Relaxed structures: amorphous Ta60W29Ti11 oxide

A learned potential made each cell by melting and quenching, and DFT then relaxed it at 0 K.

A cell of the glass, with its volume free (O70Ta16Ti3W8), relaxed in r2SCAN+rVV10:
97
Lattice="11.5263 0 0 0 11.5263 0 0 0 11.5263" pbc="T T T"
O 8.689 8.091 0.1
O 10.559 5.913 0.229
O 6.741 9.704 0.231
O 7.813 5.353 0.299
O 10.821 0.224 0.827
O 7.939 0.574 0.799
O 4.147 2.823 0.853
W 6.168 0.011 1.062
W 10.562 7.605 1.073
O 4.406 11.049 1.407
Ta 7.753 8.563 1.816
O 6.591 7.192 1.895
O 9.813 9.353 1.952
O 0.409 7.607 2.084
O 6.004 1.425 2.168
W 7.636 5.298 2.229
O 9.044 6.911 2.19
O 1.353 10.879 2.214
O 6.105 4.227 2.261
O 8.901 4.179 2.423
O 6.797 10.294 2.526
Ti 10.996 10.756 2.505
O 3.315 6.577 2.634
W 4.808 2.867 2.908
Ta 3.046 11.063 2.865
O 3.613 1.355 3.125
O 3.641 9.26 3.064
O 0.774 2.599 3.249
O 3.362 3.975 3.321
O 10.329 0.541 3.494
O 7.877 8.605 3.864
O 0.769 5.258 4.032
W 3.544 7.605 3.961
W 1.649 3.791 4.117
O 7.44 5.778 4.067
O 5.536 2.77 4.447
O 5.358 7.856 4.412
O 11.205 9.909 4.353
Ta 6.915 10.29 4.494
O 1.966 8.25 4.792
O 2.49 10.918 4.776
O 5.18 11.047 4.822
O 8.155 11.525 4.817
Ta 7.092 7.217 5.177
Ti 10.139 0.081 5.285
O 3.517 6.323 5.412
Ta 0.931 9.532 5.763
O 1.771 3.227 5.884
O 6.92 9.174 6.066
Ta 3.843 11.155 6.191
O 0.312 11.357 6.296
O 8.594 7.296 6.365
O 6.043 6.363 6.528
O 9.503 10.225 6.521
O 9.994 1.359 6.585
O 3.653 1.342 6.796
O 4.07 4.103 6.99
Ta 4.317 5.973 7.088
O 0.127 8.561 7.131
O 2.464 10.019 7.075
Ta 8.528 8.954 7.322
Ta 2.707 2.87 7.574
O 4.776 10.268 7.593
Ta 11.167 0.772 8.017
O 3.63 7.426 8.112
O 1.157 1.846 8.185
O 1.948 4.562 8.41
O 7.279 9.772 8.514
O 11.354 10.61 8.842
W 3.454 9.753 8.918
O 5.066 5.6 8.97
O 9.464 8.513 8.968
Ta 11.499 8.642 9.181
O 3.587 2.611 9.307
O 0.194 6.769 9.275
O 8.286 4.876 9.434
O 1.842 9 9.395
O 10.106 1.353 9.468
O 10.941 4.326 9.619
O 7.07 7.377 9.68
O 3.278 11.284 9.661
W 1.127 5.158 9.896
Ti 4.065 6.958 10.059
O 4.449 8.829 10.149
Ta 6.594 5.605 10.181
Ta 7.83 9.151 10.234
O 6.11 3.626 10.462
O 2.441 6.418 10.512
O 8.926 10.695 10.477
Ta 4.775 2.423 10.73
Ta 9.503 4.524 10.803
O 5.684 0.729 10.929
O 11.208 8.565 11.139
Ta 9.519 0.827 11.244
O 1.469 4.096 11.204
O 5.214 6.31 11.325
O 9.308 2.805 11.469

A cell of the glass, with its volume free (O70Ta16Ti3W8), relaxed in r2SCAN+rVV10:
97
Lattice="11.2194 0 0 0 11.2194 0 0 0 11.2194" pbc="T T T"
O 5.681 5.15 0.233
O 2.738 6.774 0.201
O 0.578 9.14 0.161
O 2.844 0.704 0.374
W 6.635 8.86 0.603
O 5.334 10.302 0.621
O 0.413 6.612 0.836
O 7.379 7.152 0.908
O 9.776 1.971 1.048
O 2.961 9.276 1.112
O 8.841 4.741 1.351
Ta 1.549 8.061 1.526
O 4.861 1.629 1.933
Ta 6.922 5.555 1.865
O 2.495 3.034 2.172
O 6.863 9.213 2.392
O 6.518 3.682 2.511
O 5.367 6.312 2.749
Ta 9.815 1.272 2.799
O 0.49 8.843 2.849
O 2.303 6.829 2.855
O 9.216 10.631 2.856
O 0.401 0.897 3.006
O 0.398 4.491 3.047
W 5.972 2.076 3.135
Ta 9.648 4.928 3.127
O 7.613 1.1 3.216
O 10.428 6.755 3.338
O 9.418 3.089 3.367
O 7.928 5.822 3.426
W 1.945 3.722 3.626
O 3.972 8.608 3.68
O 5.614 0.004 3.837
Ta 3.866 6.642 3.838
Ta 7.552 10.317 3.81
O 3.4 4.763 4.093
W 10.527 8.331 4.288
O 8.764 8.61 4.32
O 2.634 10.973 4.488
O 5.165 2.475 4.72
Ta 4.315 10.131 4.659
O 1.656 2.37 4.776
Ta 0.836 0.468 4.94
O 10.073 1.14 4.942
O 0.009 9.935 4.998
O 6.181 9.171 5.092
O 9.585 4.924 5.158
O 8.108 10.648 5.613
O 7.837 2.797 5.709
O 1.146 4.996 5.702
O 3.839 6.896 5.724
O 10.972 7.461 5.838
Ti 8.661 1.11 6.193
O 5.698 4.786 6.259
W 10.802 4.753 6.424
Ta 6.15 2.963 6.469
O 4.145 10.376 6.572
Ti 7.108 8.828 6.694
O 0.859 0.733 6.787
O 6.627 0.996 6.886
O 10.762 3.092 7.013
O 6.208 7.334 7.141
O 8.857 8.356 7.178
Ta 4.717 6.14 7.251
O 4.411 2.031 7.473
O 3.384 4.604 7.527
O 9.546 0.801 7.649
Ta 5.199 0.106 7.778
O 10.22 5.812 7.815
Ta 10.464 7.743 7.825
O 0.782 8.955 7.862
O 6.443 9.894 7.984
Ti 11.17 1.593 8.255
O 6.764 3.232 8.251
Ta 3.326 3.191 8.72
O 3.748 7.072 8.712
O 1.662 2.387 8.794
O 5.5 5.399 9.022
O 0.773 6.655 9.29
O 4.542 0.049 9.527
O 0.166 0.107 9.547
O 10.058 2.492 9.506
O 10.184 8.641 9.481
W 0.606 9.63 9.628
O 2.49 9.709 9.774
O 4.702 2.937 10.001
Ta 6.472 3.828 10.014
O 8.226 4.701 10.027
O 2.789 4.751 10.119
Ta 4.346 6.35 10.346
W 1.174 5.65 10.663
O 11.174 4.362 10.849
O 5.273 7.918 10.83
Ta 9.281 3.342 10.933
O 7.829 9.595 10.868
O 7.465 2.558 11.038
W 3.647 10.532 11.071

A cell of the glass, with its volume free (O70Ta16Ti3W8), relaxed in r2SCAN+rVV10:
97
Lattice="11.2881 0 0 0 11.2881 0 0 0 11.2881" pbc="T T T"
O 8.159 8.445 0.139
Ta 0.923 9.263 0.119
O 5.707 9.952 0.112
O 11.02 3.346 0.46
O 5.511 7.187 0.592
Ti 6.737 0.17 0.652
O 9.952 1.195 0.679
W 8.96 2.766 0.735
O 1.851 4.952 0.883
O 4.773 0.85 1.039
O 6.398 4.931 0.963
O 1.648 1.875 1.064
O 7.421 1.964 1.175
O 10.632 9.465 1.219
O 2.457 10.073 1.246
O 1.073 7.408 1.253
Ta 8.953 8.738 1.749
Ta 1.158 3.501 1.917
O 8.985 4.142 1.91
O 7.668 10.509 1.872
W 3.782 11.043 2.025
O 9.575 7.009 2.11
Ti 6.143 6.341 2.165
O 11.236 5.152 2.579
O 7.035 8.067 2.596
O 2.885 3.738 2.814
O 4.954 9.988 2.861
O 4.709 5.753 3.047
W 0.509 6.948 3.049
O 2.972 0.793 3.221
O 0.289 2.748 3.437
W 9.308 5.319 3.411
O 5.647 3.215 3.515
O 7.579 5.743 3.464
O 0.231 8.699 3.58
Ta 6.912 9.72 3.694
O 8.949 9.544 3.751
O 1.952 6.535 3.861
W 4.267 4.088 3.974
O 6.643 0.16 4.407
O 10.356 6.492 4.402
O 9.388 3.91 4.507
O 10.083 0.728 4.642
Ta 10.757 10.193 4.621
O 1.211 10.906 4.807
O 3.459 2.693 5.061
Ta 2.615 0.992 5.242
Ta 10.715 2.454 5.156
O 6.267 9.09 5.303
O 4.078 11.124 5.322
O 4.565 5.109 5.565
O 1.003 1.949 5.949
O 0.052 4.502 6.136
Ta 5.839 10.918 6.137
O 10.528 9.429 6.246
O 5.844 1.453 6.787
O 9.654 2.447 6.769
O 7.605 10.787 6.98
O 2.867 0.87 7.274
Ta 4.001 5.425 7.337
O 11.221 7.077 7.396
O 3.416 7.272 7.414
O 4.771 9.983 7.521
O 2.168 4.818 7.57
W 0.399 5.331 7.654
O 4.38 3.48 7.785
O 7.486 3.852 7.829
O 1.668 9.39 7.87
Ta 11.241 8.933 8.062
Ta 6.015 2.693 8.206
Ti 3.625 8.865 8.338
Ta 9.115 2.977 8.451
O 5.348 5.719 8.531
O 10.321 4.555 8.55
O 10.052 10.425 8.556
O 7.808 1.513 8.66
Ta 8.247 10.828 8.729
W 3.315 0.903 8.988
O 7.358 9.21 9.059
O 10.566 1.949 9.346
O 5.04 1.314 9.377
O 4.815 8.175 9.475
O 1.079 5.841 9.558
O 3.145 10.574 9.621
O 2.06 1.919 9.785
O 11.2 8.522 9.929
O 5.952 3.673 10.034
O 7.101 6.471 10.056
O 8.619 3.457 10.435
W 5.758 5.392 10.529
Ta 6.364 8.433 10.532
O 7.836 0.014 10.591
O 3.867 5.616 10.579
O 2.374 8.199 10.568
O 0.653 11.018 10.758
Ta 0.339 1.602 10.883
Ta 2.148 6.317 10.947

A cell of the glass, with its volume free (O70Ta16Ti3W8), relaxed in r2SCAN+rVV10:
97
Lattice="11.2595 0 0 0 11.2595 0 0 0 11.2595" pbc="T T T"
O 7.04 6.581 0.045
O 0.404 0.231 0.13
O 4.198 2.732 0.084
O 6.915 9.855 0.143
O 7.083 3.417 0.246
O 10.701 6.35 0.189
O 6.202 0.877 0.813
W 1.902 10.973 0.902
O 4.539 7.773 1.148
O 2.005 9.154 1.109
O 11.201 4.165 1.227
O 1.914 6.255 1.213
Ta 5.665 2.742 1.279
Ta 5.623 6.195 1.285
O 8.945 8.021 1.284
Ta 6.633 10.478 1.925
O 5.271 4.461 2.088
W 0.383 5.693 2.141
O 2.153 2.903 2.197
Ta 2.863 7.763 2.182
O 2.098 0.39 2.525
O 7.127 6.288 2.587
O 4.964 10.524 2.717
O 4.589 1.915 2.779
O 7.061 8.844 2.81
O 7.172 2.824 2.895
O 10.12 6.497 2.876
O 7.917 0.124 2.989
O 4.087 6.326 2.988
Ta 8.408 7.545 3.168
O 1.344 7.216 3.279
W 2.923 2.142 3.518
O 0.842 4.911 3.702
O 3.332 8.841 3.717
O 9.195 9.339 4.324
O 3.417 3.626 4.467
W 7.186 3.073 4.634
Ta 4.326 5.381 4.57
Ta 4.41 10.157 4.598
O 3.623 0.506 4.742
O 1.374 1.808 4.744
O 9.812 0.998 4.787
Ta 8.083 10.932 4.878
O 7.994 7.044 4.992
O 8.577 4.031 5.115
O 6.339 10.243 5.069
O 5.789 4.062 5.184
Ta 0.921 6.496 5.165
O 0.555 8.328 5.162
O 7.235 1.463 5.434
O 2.83 6.027 5.39
O 5.48 6.667 5.42
O 10.523 5.824 5.674
W 11.244 1.401 5.807
Ti 10.565 9.428 5.758
O 10.774 3.184 6.03
O 0.44 10.85 6.039
O 4.05 9.546 6.463
W 6.992 6.908 6.586
O 8.976 10.614 6.566
Ta 9.708 4.502 6.908
O 1.151 6.737 7.145
O 1.839 4.02 7.171
O 8.222 5.766 7.249
O 7.381 8.475 7.216
O 10.243 8.562 7.286
O 11.241 1.45 7.725
O 8.74 3.229 7.953
O 5.8 6.358 7.985
W 1.588 5.343 8.224
W 3.631 10.02 8.208
O 3.135 0.493 8.267
O 10.815 5.016 8.373
Ta 9.101 9.667 8.379
O 3.269 5.988 8.607
O 3.894 3.484 8.734
O 7.438 10.54 8.666
O 2.332 9.089 8.836
O 6.498 3.97 9.047
Ta 4.943 5.084 9.112
O 10.215 10.841 9.251
O 4.992 9.903 9.358
O 5.256 1.215 9.458
Ti 11.155 1.276 9.528
O 8.951 8.191 9.636
Ta 3.495 1.948 9.72
O 1.573 1.944 9.814
Ta 8.093 3.245 9.804
O 1.321 4.811 10.046
Ta 6.53 0.01 10.111
O 7.906 1.373 10.058
O 10.199 2.768 10.177
O 8.971 4.994 10.344
Ti 10.891 4.563 10.641
O 4.809 5.467 10.909
Ta 8.878 6.971 11.022
O 3.219 0.264 11.125
